Relaxed structures from a DFT study of interstitial Si at the Si core of the basal 90° Shockley partial in SiC (P63mc)

They can include metastable forms and reference structures, such as a clean host or a free molecule. Learned potentials proposed many of the starting structures, and made any amorphous part.

The defect in the dipole's cell (C448Si449, charge -2, net moment 0.1 μB), relaxed in r2SCAN:
897
Lattice="19.5527 -20.1928 -1.5565 17.7566 20.1928 1.5522 0 0 12.3107" pbc="T T T"
Si 8.971 -2.384 -0.185
C 8.886 -5.503 -0.066
Si 26.572 -4.716 -0.065
C 26.466 -2.857 -0.109
C 17.601 -17.958 0.005
Si 19.386 -17.341 0.004
C 19.469 -15.447 -0.003
Si 15.962 -14.778 -0.002
Si 21.255 -14.827 -0.008
C 15.984 -12.889 -0.008
C 21.291 -12.924 -0.013
Si 14.217 -12.263 -0.01
Si 19.52 -12.289 -0.011
Si 24.857 -12.32 -0.023
C 14.208 -10.39 -0.014
C 19.52 -10.397 -0.012
C 24.861 -10.411 -0.02
Si 12.43 -9.784 -0.019
Si 17.743 -9.764 -0.012
Si 23.076 -9.773 -0.016
Si 28.43 -9.771 -0.026
C 12.409 -7.911 -0.023
C 17.714 -7.872 -0.012
C 23.056 -7.87 -0.015
C 28.435 -7.848 -0.027
Si 8.88 -7.351 -0.04
Si 14.168 -7.279 -0.014
Si 19.482 -7.245 -0.011
Si 24.835 -7.237 -0.018
Si 30.227 -7.213 -0.029
C 14.125 -5.403 -0.01
C 19.425 -5.356 -0.008
C 24.787 -5.348 -0.02
C 30.251 -5.305 -0.035
Si 10.64 -4.884 -0.021
Si 5.404 -4.812 -0.023
Si 15.87 -4.746 -0.006
Si 21.19 -4.716 -0.01
Si 32.07 -4.686 -0.012
C 10.65 -3.054 -0.009
C 5.489 -2.928 -0.018
C 15.77 -2.856 0.003
C 21.07 -2.823 -0.006
C 32.149 -2.786 -0.001
Si 13.986 -2.252 0.004
Si 3.788 -2.238 0.015
Si 19.256 -2.202 0
Si 24.636 -2.169 -0.017
Si 30.353 -2.098 0.013
C 13.781 -0.365 0.029
C 19.033 -0.317 0.014
C 24.319 -0.275 -0.004
C 36.015 -0.302 0.018
Si 0.503 0.323 0.026
C 4.059 -0.349 0.079
C 30.774 -0.217 0.108
Si 5.933 0.243 0.126
Si 11.987 0.231 0.072
Si 32.56 0.371 0.055
Si 27.184 -0.233 1.228
Si 9.402 0.206 1.203
C 8.069 -3.027 1.362
C 8.967 2.094 1.414
C 20.248 -17.98 1.546
Si 16.761 -17.306 1.544
C 22.13 -15.468 1.534
C 16.829 -15.416 1.537
Si 23.928 -14.856 1.523
Si 18.602 -14.804 1.535
C 13.334 -12.863 1.528
C 18.635 -12.907 1.53
C 23.96 -12.945 1.52
Si 16.868 -12.274 1.53
Si 22.184 -12.303 1.526
C 11.55 -10.401 1.52
C 16.862 -10.391 1.528
C 22.187 -10.405 1.526
C 27.538 -10.419 1.514
Si 9.772 -9.803 1.513
Si 15.086 -9.77 1.526
Si 20.406 -9.767 1.528
Si 25.756 -9.77 1.519
C 9.762 -7.939 1.505
C 15.059 -7.888 1.524
C 20.381 -7.868 1.528
C 25.748 -7.856 1.521
Si 11.527 -7.321 1.522
Si 16.82 -7.255 1.528
Si 22.157 -7.24 1.526
Si 27.536 -7.206 1.515
C 6.253 -5.457 1.514
C 11.505 -5.461 1.527
C 16.766 -5.37 1.532
C 22.104 -5.344 1.528
C 27.523 -5.293 1.505
Si 8.025 -4.875 1.455
Si 13.238 -4.784 1.529
Si 18.52 -4.728 1.533
Si 23.881 -4.703 1.524
Si 29.365 -4.669 1.51
C 2.887 -2.874 1.544
C 13.164 -2.895 1.542
C 18.406 -2.835 1.54
C 23.766 -2.803 1.526
C 29.372 -2.787 1.496
Si 6.369 -2.357 1.528
Si 27.461 -2.364 1.455
Si 11.393 -2.308 1.526
Si 16.605 -2.216 1.545
Si 21.934 -2.187 1.533
C 21.696 -0.301 1.541
Si 19.894 0.323 1.543
Si 25.073 0.47 1.547
C 19.725 2.217 1.54
C 24.946 2.333 1.529
Si 5.186 2.795 1.546
Si 10.749 2.757 1.516
Si 16.15 2.821 1.546
Si 21.474 2.857 1.537
Si 26.707 2.923 1.51
C 5.255 4.694 1.537
C 10.689 4.659 1.528
C 16.067 4.712 1.54
C 21.399 4.744 1.535
C 26.683 4.811 1.523
Si 7.059 5.302 1.508
Si 12.469 5.316 1.536
Si 17.837 5.354 1.539
Si 23.152 5.395 1.531
Si 28.434 5.466 1.541
C 7.083 7.223 1.522
C 12.446 7.225 1.536
C 17.797 7.25 1.538
C 23.119 7.277 1.531
C 28.427 7.332 1.537
Si 10.656 7.851 1.533
Si 16.012 7.87 1.539
Si 21.343 7.884 1.535
Si 26.653 7.919 1.529
C 10.657 9.767 1.535
C 16.004 9.765 1.54
C 21.328 9.762 1.536
C 26.643 9.781 1.527
Si 14.225 10.405 1.539
Si 19.556 10.395 1.539
Si 24.866 10.383 1.531
C 14.245 12.312 1.543
C 19.569 12.285 1.542
C 24.863 12.251 1.53
Si 16.033 12.933 1.544
Si 21.344 12.898 1.539
C 21.386 14.778 1.542
Si 33.097 -2.162 1.562
C 11.152 -0.421 1.593
C 1.353 -0.319 1.562
C 16.386 -0.331 1.566
C 33.407 -0.27 1.579
Si 3.155 0.303 1.575
Si 14.566 0.285 1.587
Si 35.19 0.34 1.564
C 3.36 2.192 1.558
C 14.378 2.179 1.55
C 30.128 2.374 1.56
Si 31.9 2.935 1.564
C 31.949 4.816 1.551
C 16.088 14.825 1.551
Si 17.884 15.451 1.552
C 17.999 17.345 1.562
Si 16.247 17.997 1.567
Si 30.083 0.498 1.704
C 6.744 -0.524 1.763
C 28.604 -0.292 2.301
C 8.275 -0.527 2.473
Si 8.805 -2.355 2.906
Si 8.879 -7.338 3.04
C 8.874 -5.478 3.017
Si 10.614 -4.829 3.048
Si 7.941 2.719 2.971
C 7.958 4.64 3.026
C 17.602 -17.958 3.086
Si 19.386 -17.339 3.083
C 19.467 -15.445 3.075
Si 15.968 -14.769 3.075
Si 21.252 -14.827 3.072
C 15.987 -12.885 3.07
C 21.29 -12.924 3.066
Si 14.217 -12.266 3.069
Si 19.519 -12.289 3.069
Si 24.859 -12.32 3.056
C 14.209 -10.394 3.065
C 19.52 -10.397 3.068
C 24.864 -10.41 3.06
Si 12.433 -9.789 3.06
Si 17.742 -9.765 3.068
Si 23.08 -9.769 3.063
Si 28.43 -9.767 3.054
C 12.415 -7.921 3.056
C 17.714 -7.873 3.068
C 23.062 -7.862 3.065
C 28.435 -7.843 3.057
Si 14.17 -7.28 3.062
Si 19.483 -7.245 3.068
Si 24.843 -7.224 3.061
Si 30.225 -7.201 3.064
C 14.128 -5.404 3.064
C 19.427 -5.355 3.071
C 24.803 -5.325 3.063
C 30.245 -5.287 3.069
Si 5.405 -4.818 3.063
Si 15.869 -4.745 3.071
Si 21.192 -4.714 3.07
Si 26.591 -4.679 3.065
Si 32.061 -4.659 3.068
C 5.493 -2.942 3.074
C 10.572 -2.935 3.056
C 15.764 -2.853 3.079
C 21.077 -2.82 3.076
C 26.51 -2.782 3.054
C 32.12 -2.763 3.08
Si 3.782 -2.248 3.084
Si 13.975 -2.246 3.086
Si 19.262 -2.202 3.078
Si 24.651 -2.146 3.054
Si 30.259 -1.967 3.051
C 3.973 -0.353 3.118
C 13.693 -0.365 3.141
C 19.055 -0.316 3.084
C 24.325 -0.26 3.091
C 36.035 -0.302 3.105
Si 0.522 0.322 3.11
Si 17.248 0.311 3.091
Si 22.53 0.345 3.084
Si 32.636 0.395 3.149
C 6.071 2.129 3.071
C 11.659 2.12 3.086
C 17.069 2.204 3.082
C 22.36 2.24 3.076
C 32.752 2.291 3.104
C 27.551 2.435 3.115
Si 2.496 2.828 3.102
Si 13.448 2.783 3.089
Si 18.826 2.84 3.078
Si 24.088 2.916 3.076
Si 29.313 3.033 3.1
C 13.376 4.681 3.078
C 18.742 4.728 3.076
C 24.039 4.792 3.073
C 29.314 4.884 3.084
Si 9.76 5.276 3.063
Si 15.156 5.336 3.079
Si 20.502 5.369 3.073
Si 25.795 5.438 3.058
Si 31.088 5.456 3.088
C 9.762 7.204 3.07
C 15.122 7.239 3.078
C 20.463 7.259 3.073
C 25.772 7.31 3.063
Si 7.98 7.856 3.064
Si 13.333 7.861 3.077
Si 18.683 7.877 3.075
Si 23.996 7.901 3.068
Si 29.315 7.929 3.076
C 13.33 9.767 3.078
C 18.67 9.764 3.077
C 23.982 9.769 3.07
Si 11.55 10.419 3.075
Si 16.895 10.4 3.078
Si 22.21 10.389 3.074
C 11.562 12.341 3.076
C 16.915 12.297 3.081
C 22.214 12.269 3.077
Si 18.695 12.918 3.082
Si 23.987 12.869 3.069
Si 13.357 12.96 3.081
C 18.749 14.806 3.087
C 13.4 14.858 3.087
Si 20.534 15.426 3.085
Si 15.21 15.473 3.09
C 15.32 17.369 3.102
Si 18.909 17.979 3.102
C 30.917 -0.155 3.22
Si 5.763 0.241 3.151
Si 11.817 0.221 3.187
Si 27.922 0.678 3.542
Si 8.336 0.215 4.296
C 8.055 -3.007 4.496
C 8.795 2.081 4.503
C 20.244 -17.979 4.623
C 22.128 -15.466 4.609
C 16.819 -15.427 4.615
Si 23.925 -14.856 4.599
Si 18.597 -14.809 4.614
C 13.33 -12.872 4.607
C 18.631 -12.911 4.609
C 23.96 -12.945 4.596
Si 16.864 -12.277 4.611
Si 22.184 -12.302 4.603
C 11.55 -10.401 4.599
C 16.861 -10.393 4.608
C 22.189 -10.402 4.604
C 27.538 -10.418 4.591
Si 9.772 -9.804 4.589
Si 15.085 -9.771 4.605
Si 20.408 -9.765 4.606
Si 25.758 -9.764 4.597
C 9.762 -7.941 4.578
C 15.058 -7.887 4.603
C 20.385 -7.864 4.607
C 25.755 -7.844 4.6
Si 11.525 -7.319 4.586
Si 16.819 -7.255 4.606
Si 22.162 -7.232 4.604
Si 27.543 -7.195 4.598
C 6.254 -5.462 4.595
C 11.503 -5.455 4.58
C 16.764 -5.37 4.609
C 22.112 -5.335 4.607
C 27.534 -5.274 4.601
Si 8.017 -4.866 4.554
Si 13.243 -4.795 4.603
Si 18.519 -4.728 4.609
Si 23.891 -4.682 4.606
Si 29.333 -4.592 4.595
C 2.89 -2.868 4.625
C 13.178 -2.916 4.613
C 18.403 -2.836 4.613
C 23.791 -2.777 4.615
C 29.317 -2.61 4.615
Si 11.412 -2.362 4.626
Si 6.373 -2.298 4.61
Si 16.606 -2.217 4.617
Si 21.944 -2.181 4.615
Si 33.113 -2.162 4.606
Si 27.382 -2.065 4.577
C 16.399 -0.331 4.624
C 21.701 -0.298 4.626
Si 14.591 0.288 4.64
Si 19.895 0.324 4.624
Si 25.124 0.406 4.644
C 3.375 2.186 4.643
C 14.394 2.181 4.622
C 19.72 2.218 4.617
C 24.961 2.301 4.615
C 30.176 2.454 4.646
Si 10.679 2.685 4.597
Si 5.204 2.778 4.634
Si 16.157 2.824 4.62
Si 21.466 2.86 4.612
Si 26.66 3.032 4.62
Si 31.925 2.963 4.639
C 10.657 4.619 4.608
C 5.262 4.683 4.617
C 16.071 4.714 4.616
C 21.396 4.748 4.61
C 31.961 4.835 4.628
C 26.662 4.877 4.614
Si 7.068 5.291 4.586
Si 12.452 5.295 4.614
Si 17.84 5.356 4.614
Si 23.145 5.412 4.604
Si 28.434 5.472 4.624
C 7.085 7.216 4.6
C 12.438 7.215 4.614
C 17.799 7.251 4.614
C 23.116 7.289 4.606
C 28.429 7.337 4.618
Si 10.654 7.853 4.61
Si 16.013 7.871 4.615
Si 21.34 7.888 4.611
Si 26.651 7.92 4.606
C 10.656 9.769 4.612
C 16.005 9.766 4.616
C 21.325 9.766 4.613
C 26.641 9.781 4.603
Si 14.226 10.407 4.615
Si 19.554 10.396 4.616
Si 24.866 10.387 4.608
C 14.246 12.312 4.617
C 19.567 12.285 4.62
C 24.863 12.257 4.607
Si 16.034 12.933 4.62
Si 21.342 12.898 4.617
C 16.09 14.825 4.625
C 21.385 14.777 4.621
Si 17.886 15.451 4.627
C 18.005 17.346 4.639
Si 16.253 17.997 4.642
C 6.593 -0.405 4.691
C 1.368 -0.319 4.661
C 33.44 -0.277 4.673
C 26.849 -0.228 4.708
Si 3.184 0.298 4.678
Si 35.204 0.34 4.653
Si 30.017 0.603 4.715
C 11.021 -0.533 4.837
C 9.48 -0.554 5.514
Si 8.971 -2.384 5.97
Si 27.852 0.604 6.013
Si 21.253 -14.828 6.149
C 15.976 -12.9 6.147
C 21.29 -12.925 6.144
Si 14.21 -12.271 6.146
Si 19.519 -12.29 6.146
Si 24.857 -12.317 6.133
C 14.205 -10.396 6.143
C 19.52 -10.397 6.144
C 24.864 -10.407 6.136
Si 12.43 -9.784 6.138
Si 17.743 -9.765 6.145
Si 23.082 -9.763 6.141
Si 28.432 -9.769 6.13
C 12.408 -7.911 6.133
C 17.715 -7.872 6.145
C 23.069 -7.853 6.142
C 28.441 -7.847 6.131
Si 8.88 -7.351 6.115
Si 14.168 -7.279 6.142
Si 19.483 -7.244 6.145
Si 24.853 -7.21 6.138
Si 30.229 -7.204 6.127
C 8.886 -5.503 6.09
C 14.124 -5.402 6.145
C 19.425 -5.355 6.147
C 24.821 -5.301 6.142
C 30.256 -5.289 6.122
Si 10.64 -4.884 6.135
Si 5.404 -4.812 6.133
Si 15.869 -4.746 6.148
Si 21.19 -4.713 6.145
Si 32.08 -4.689 6.138
Si 26.614 -4.632 6.144
C 10.649 -3.054 6.146
C 5.489 -2.928 6.138
C 21.067 -2.82 6.146
C 32.176 -2.794 6.145
Si 30.402 -2.102 6.14
C 11.685 2.122 6.141
C 27.514 2.425 6.143
Si 7.951 2.72 6.093
Si 24.063 2.94 6.136
C 7.962 4.642 6.125
C 24.027 4.812 6.138
Si 9.761 5.281 6.141
Si 25.778 5.466 6.145
C 9.763 7.208 6.147
C 25.766 7.329 6.147
Si 7.981 7.857 6.141
Si 23.991 7.908 6.147
C 23.979 9.774 6.148
Si 23.987 12.866 6.148
C 17.593 -17.964 6.163
Si 19.381 -17.344 6.161
C 19.465 -15.45 6.153
Si 15.948 -14.793 6.151
C 15.768 -2.856 6.157
C 26.557 -2.705 6.159
Si 13.985 -2.251 6.159
Si 3.788 -2.238 6.171
Si 19.254 -2.201 6.152
Si 24.665 -2.123 6.17
C 13.781 -0.364 6.183
C 4.058 -0.348 6.236
C 19.034 -0.316 6.157
C 36.027 -0.303 6.194
C 24.342 -0.24 6.201
C 30.803 -0.239 6.207
Si 11.987 0.231 6.226
Si 0.509 0.323 6.193
Si 17.23 0.31 6.167
Si 22.529 0.353 6.172
Si 32.572 0.367 6.184
C 6.103 2.137 6.187
C 17.062 2.204 6.161
C 22.346 2.247 6.15
C 32.729 2.264 6.178
Si 2.495 2.832 6.176
Si 13.461 2.795 6.152
Si 18.821 2.84 6.156
Si 34.504 2.872 6.176
Si 29.289 2.993 6.174
C 13.383 4.689 6.153
C 18.739 4.729 6.153
C 29.304 4.862 6.169
Si 15.159 5.338 6.153
Si 20.501 5.371 6.15
Si 31.077 5.443 6.164
C 15.125 7.24 6.154
C 20.463 7.261 6.151
Si 13.334 7.86 6.151
Si 18.682 7.877 6.153
Si 29.314 7.929 6.157
C 13.332 9.765 6.152
C 18.669 9.764 6.155
Si 11.552 10.415 6.151
Si 16.895 10.4 6.156
Si 22.207 10.391 6.152
C 11.569 12.332 6.152
C 16.914 12.298 6.159
C 22.213 12.27 6.154
Si 18.694 12.919 6.159
Si 13.361 12.958 6.154
C 18.749 14.807 6.165
C 13.407 14.855 6.156
Si 20.534 15.43 6.164
Si 15.215 15.471 6.164
C 15.33 17.365 6.173
Si 18.911 17.98 6.183
Si 5.933 0.243 6.283
Si 9.403 0.206 7.358
C 8.069 -3.027 7.518
Si 8.025 -4.875 7.611
Si 27.648 -2.115 7.637
C 28.195 -0.271 7.595
C 8.967 2.094 7.569
C 20.242 -17.982 7.702
C 22.128 -15.47 7.689
C 16.814 -15.431 7.69
Si 23.927 -14.856 7.678
Si 18.593 -14.812 7.689
C 13.325 -12.884 7.684
C 18.629 -12.913 7.684
C 23.959 -12.945 7.674
Si 16.863 -12.28 7.684
Si 22.184 -12.301 7.68
C 11.55 -10.403 7.677
C 16.861 -10.395 7.682
C 22.189 -10.4 7.679
C 27.538 -10.42 7.668
Si 9.772 -9.804 7.671
Si 15.086 -9.772 7.68
Si 20.408 -9.766 7.682
Si 25.759 -9.764 7.674
C 9.762 -7.939 7.661
C 15.059 -7.889 7.679
C 20.384 -7.866 7.683
C 25.757 -7.844 7.676
Si 11.526 -7.321 7.678
Si 16.82 -7.255 7.683
Si 22.161 -7.233 7.681
Si 27.547 -7.201 7.669
C 6.253 -5.457 7.669
C 11.505 -5.461 7.683
C 16.764 -5.37 7.686
C 22.107 -5.338 7.682
C 27.552 -5.285 7.664
Si 13.238 -4.784 7.684
Si 18.518 -4.727 7.687
Si 23.882 -4.686 7.676
Si 29.38 -4.659 7.676
C 2.887 -2.874 7.701
C 13.164 -2.894 7.697
C 18.402 -2.834 7.691
C 23.755 -2.792 7.673
C 29.451 -2.763 7.684
Si 6.369 -2.357 7.683
Si 11.393 -2.308 7.681
Si 16.603 -2.215 7.698
Si 21.922 -2.18 7.684
Si 33.109 -2.169 7.701
C 11.153 -0.421 7.748
C 1.355 -0.321 7.725
C 16.384 -0.33 7.717
C 21.659 -0.297 7.687
C 33.363 -0.277 7.743
Si 3.157 0.302 7.735
Si 14.565 0.286 7.74
Si 19.875 0.326 7.692
Si 35.169 0.338 7.728
Si 29.947 0.407 7.718
C 3.361 2.191 7.715
C 14.378 2.179 7.705
C 19.715 2.22 7.694
C 30.099 2.298 7.707
C 24.892 2.399 7.685
Si 5.186 2.794 7.702
Si 10.749 2.757 7.671
Si 16.15 2.822 7.7
Si 21.461 2.864 7.692
Si 31.872 2.901 7.71
Si 26.642 3.025 7.661
C 5.256 4.694 7.693
C 10.69 4.659 7.683
C 16.067 4.713 7.695
C 21.392 4.75 7.69
C 31.93 4.788 7.702
C 26.658 4.875 7.682
Si 7.059 5.302 7.663
Si 12.469 5.316 7.691
Si 17.838 5.354 7.693
Si 23.143 5.407 7.687
Si 28.427 5.468 7.699
C 7.083 7.223 7.677
C 12.447 7.226 7.692
C 17.798 7.25 7.693
C 23.115 7.287 7.687
C 28.426 7.334 7.696
Si 10.657 7.852 7.688
Si 16.012 7.871 7.694
Si 21.339 7.887 7.69
Si 26.65 7.926 7.687
C 10.658 9.768 7.69
C 16.004 9.765 7.695
C 21.325 9.765 7.691
C 26.643 9.785 7.683
Si 14.225 10.406 7.693
Si 19.554 10.396 7.694
Si 24.865 10.386 7.687
C 14.245 12.313 7.695
C 19.568 12.286 7.697
C 24.862 12.253 7.685
Si 16.033 12.933 7.698
Si 21.342 12.899 7.695
C 16.089 14.825 7.704
C 21.386 14.779 7.698
Si 17.885 15.45 7.706
C 18.001 17.344 7.718
Si 16.249 17.997 7.718
Si 25.041 0.536 7.773
C 6.744 -0.524 7.918
C 8.276 -0.527 8.629
Si 27.118 0.537 8.809
C 26.542 -2.721 9.121
Si 8.806 -2.355 9.061
Si 7.942 2.719 9.126
C 17.585 -17.962 9.237
Si 19.377 -17.342 9.235
C 19.462 -15.448 9.229
Si 15.961 -14.778 9.229
Si 21.249 -14.829 9.225
C 15.984 -12.891 9.224
C 21.289 -12.925 9.219
Si 14.214 -12.272 9.221
Si 19.518 -12.291 9.222
Si 24.859 -12.32 9.21
C 14.208 -10.398 9.218
C 19.519 -10.398 9.22
C 24.864 -10.41 9.212
Si 12.433 -9.79 9.215
Si 17.742 -9.766 9.221
Si 23.082 -9.766 9.218
Si 28.432 -9.773 9.206
C 12.415 -7.922 9.211
C 17.713 -7.873 9.221
C 23.067 -7.857 9.219
C 28.441 -7.853 9.206
Si 8.879 -7.338 9.196
Si 14.17 -7.28 9.216
Si 19.482 -7.245 9.221
Si 24.85 -7.214 9.215
Si 30.229 -7.21 9.22
C 8.875 -5.478 9.173
C 14.127 -5.404 9.219
C 19.424 -5.355 9.224
C 24.815 -5.307 9.211
C 30.254 -5.294 9.23
Si 5.405 -4.819 9.219
Si 10.614 -4.829 9.203
Si 15.868 -4.744 9.226
Si 21.188 -4.714 9.222
Si 32.074 -4.688 9.228
Si 26.607 -4.645 9.179
C 5.494 -2.943 9.23
C 10.572 -2.935 9.211
C 15.765 -2.852 9.235
C 21.064 -2.82 9.224
C 32.157 -2.785 9.245
Si 3.782 -2.248 9.24
Si 13.976 -2.245 9.241
Si 19.254 -2.2 9.23
Si 24.623 -2.13 9.192
C 19.04 -0.314 9.237
C 24.201 -0.266 9.236
Si 17.241 0.311 9.245
Si 22.462 0.345 9.236
C 6.072 2.128 9.226
C 11.659 2.12 9.241
C 17.065 2.205 9.238
C 22.333 2.245 9.236
C 27.504 2.355 9.171
Si 13.449 2.783 9.244
Si 18.821 2.841 9.235
Si 24.054 2.936 9.236
Si 34.495 2.869 9.248
Si 29.272 2.95 9.231
C 7.959 4.64 9.181
C 13.377 4.681 9.233
C 18.74 4.729 9.232
C 24.023 4.808 9.235
C 29.294 4.826 9.233
Si 9.76 5.276 9.218
Si 15.156 5.335 9.234
Si 20.5 5.371 9.231
Si 31.069 5.427 9.24
Si 25.776 5.462 9.22
C 9.763 7.204 9.225
C 15.123 7.239 9.233
C 20.463 7.261 9.23
C 25.764 7.325 9.224
Si 7.98 7.856 9.219
Si 13.334 7.861 9.232
Si 18.682 7.877 9.232
Si 23.99 7.907 9.227
Si 29.313 7.926 9.232
C 13.331 9.767 9.233
C 18.669 9.764 9.233
C 23.979 9.773 9.227
Si 11.551 10.418 9.229
Si 16.895 10.4 9.234
Si 22.207 10.391 9.23
C 11.565 12.341 9.23
C 16.914 12.298 9.237
C 22.213 12.27 9.232
Si 18.694 12.919 9.238
Si 23.986 12.869 9.225
Si 13.361 12.955 9.235
C 18.749 14.806 9.243
C 13.405 14.853 9.242
Si 20.534 15.426 9.24
Si 15.215 15.471 9.245
Si 30.368 -2.105 9.251
C 3.976 -0.354 9.275
C 13.695 -0.364 9.296
C 36.017 -0.303 9.263
C 30.679 -0.216 9.315
Si 5.765 0.241 9.307
Si 11.818 0.221 9.342
Si 0.514 0.321 9.267
Si 32.513 0.374 9.277
C 32.716 2.261 9.251
Si 2.494 2.826 9.257
C 15.324 17.368 9.257
Si 18.908 17.979 9.258
C 26.807 -0.254 10.453
Si 8.337 0.215 10.451
C 23.959 -12.946 10.749
C 27.538 -10.42 10.745
Si 9.773 -9.805 10.744
C 9.763 -7.942 10.734
Si 11.525 -7.319 10.741
Si 27.543 -7.21 10.738
C 11.503 -5.455 10.736
C 27.531 -5.298 10.722
Si 8.017 -4.867 10.709
C 8.055 -3.007 10.651
C 23.766 -2.793 10.747
Si 27.337 -2.092 10.697
Si 25.071 0.377 10.739
C 8.796 2.081 10.659
Si 26.666 2.999 10.716
C 26.659 4.854 10.744
Si 7.068 5.29 10.741
C 20.241 -17.979 10.773
C 22.127 -15.467 10.762
C 16.82 -15.426 10.77
Si 23.925 -14.857 10.753
Si 18.598 -14.808 10.768
C 13.334 -12.868 10.763
C 18.632 -12.911 10.763
Si 16.866 -12.276 10.763
Si 22.183 -12.304 10.756
C 11.55 -10.404 10.753
C 16.861 -10.392 10.76
C 22.187 -10.405 10.755
Si 15.086 -9.77 10.757
Si 20.407 -9.767 10.759
Si 25.757 -9.768 10.75
C 15.058 -7.887 10.757
C 20.382 -7.867 10.759
C 25.752 -7.851 10.752
Si 16.819 -7.255 10.76
Si 22.158 -7.237 10.758
C 6.254 -5.463 10.751
C 16.764 -5.37 10.764
C 22.104 -5.341 10.758
Si 13.244 -4.795 10.758
Si 18.519 -4.728 10.764
Si 23.881 -4.695 10.752
Si 29.324 -4.615 10.756
C 2.889 -2.868 10.781
C 13.179 -2.916 10.769
C 18.404 -2.835 10.771
C 29.311 -2.629 10.761
Si 11.412 -2.362 10.781
Si 6.374 -2.298 10.765
Si 16.606 -2.216 10.774
Si 21.925 -2.183 10.761
Si 33.11 -2.169 10.786
C 6.595 -0.405 10.847
C 1.367 -0.32 10.812
C 16.398 -0.33 10.783
C 21.655 -0.302 10.783
C 33.358 -0.276 10.806
Si 3.183 0.297 10.831
Si 14.591 0.288 10.797
Si 19.871 0.323 10.784
Si 35.162 0.34 10.796
C 3.375 2.185 10.797
C 14.393 2.181 10.778
C 19.713 2.219 10.777
C 24.956 2.285 10.753
C 30.161 2.4 10.783
Si 10.68 2.685 10.752
Si 5.204 2.778 10.788
Si 16.157 2.824 10.777
Si 21.459 2.861 10.774
Si 31.91 2.945 10.788
C 10.657 4.619 10.763
C 5.262 4.683 10.772
C 16.071 4.714 10.772
C 21.392 4.748 10.772
C 31.951 4.819 10.782
Si 12.452 5.295 10.769
Si 17.839 5.355 10.771
Si 23.143 5.41 10.771
Si 28.43 5.455 10.769
C 7.085 7.216 10.755
C 12.439 7.214 10.769
C 17.799 7.251 10.771
C 23.115 7.287 10.768
C 28.428 7.324 10.768
Si 10.655 7.85 10.764
Si 16.013 7.871 10.771
Si 21.339 7.887 10.77
Si 26.652 7.915 10.765
C 10.658 9.765 10.766
C 16.005 9.765 10.772
C 21.325 9.765 10.769
C 26.642 9.777 10.762
Si 14.226 10.406 10.771
Si 19.554 10.396 10.772
Si 24.867 10.385 10.764
C 14.247 12.311 10.774
C 19.567 12.285 10.775
C 24.864 12.255 10.762
Si 16.035 12.933 10.777
Si 21.342 12.897 10.773
C 16.09 14.826 10.783
C 21.385 14.777 10.777
Si 17.886 15.451 10.784
C 18.001 17.347 10.796
Si 16.249 17.997 10.8
Si 30.001 0.547 10.903
C 11.022 -0.533 10.992
Si 27.851 0.634 11.647
C 9.481 -0.554 11.669
C 27.567 2.42 12.215
Si 7.951 2.72 12.248
Si 17.23 0.31 12.329
Si 22.518 0.34 12.304
C 6.103 2.137 12.342
C 11.685 2.122 12.297
C 17.062 2.203 12.319
C 22.357 2.237 12.305
C 32.723 2.269 12.335
Si 2.493 2.832 12.328
Si 13.461 2.795 12.308
Si 18.82 2.839 12.316
Si 24.086 2.91 12.295
Si 34.5 2.874 12.332
Si 29.312 3.019 12.314
C 7.962 4.642 12.28
C 13.382 4.688 12.309
C 18.739 4.728 12.312
C 24.037 4.787 12.299
C 29.316 4.872 12.317
Si 9.761 5.281 12.297
Si 15.159 5.338 12.309
Si 20.501 5.369 12.31
Si 25.793 5.429 12.302
Si 31.086 5.451 12.32
C 9.763 7.207 12.303
C 15.125 7.239 12.309
C 20.462 7.26 12.308
C 25.772 7.304 12.304
Si 7.981 7.856 12.296
Si 13.335 7.859 12.307
Si 18.682 7.877 12.31
Si 23.997 7.899 12.305
Si 29.314 7.924 12.309
C 13.333 9.764 12.308
C 18.669 9.764 12.311
C 23.983 9.768 12.304
Si 11.552 10.411 12.306
Si 16.895 10.4 12.312
Si 22.21 10.388 12.308
C 11.57 12.325 12.307
C 16.914 12.298 12.315
C 22.214 12.267 12.31
Si 18.695 12.919 12.315
Si 23.988 12.866 12.304
Si 13.362 12.952 12.313
C 18.749 14.807 12.321
C 13.408 14.851 12.319
Si 20.534 15.429 12.319
Si 15.215 15.47 12.324
C 15.324 17.367 12.335
Si 18.91 17.98 12.339
